Relaxed surfaces of CaP2F12 (P-4m2)

Miller indices refer to the conventional cell with roughly a = 5.3 Å, c = 7.4 Å. A slab's termination, or an adsorbate's site, needn't be the most stable one. Unless it was free, the lattice is the bulk crystal's, which may come from another functional.

A (001) slab (2 Ca, 24 F and 4 P atoms), relaxed in r2SCAN+rVV10 with the first 12 atoms held:
30
Lattice="5.1181 0 0 0 5.1181 0 0 0 29.0822" pbc="T T F"
F 1.128 1.404 12.65
F 3.991 1.404 12.65
F 1.128 3.714 12.65
F 3.991 3.714 12.65
P 0 2.559 12.751
F 0 2.559 14.304
F 2.559 0 14.778
P 2.559 0 16.331
F 1.404 1.128 16.432
F 3.714 1.128 16.432
F 1.404 3.991 16.432
F 3.714 3.991 16.432
F 2.559 0 7.508
P 2.559 0 9.058
F 1.404 1.128 9.162
F 3.715 1.128 9.162
F 1.404 3.99 9.162
F 3.715 3.99 9.162
F 2.559 0 10.752
Ca 0 0 10.907
F 0 2.559 11.059
F 2.559 0 18.023
Ca 0 0 18.175
F 0 2.559 18.33
F 1.128 1.404 19.92
F 3.99 1.404 19.92
F 1.128 3.715 19.92
F 3.99 3.715 19.92
P 0 2.559 20.024
F 0 2.559 21.575
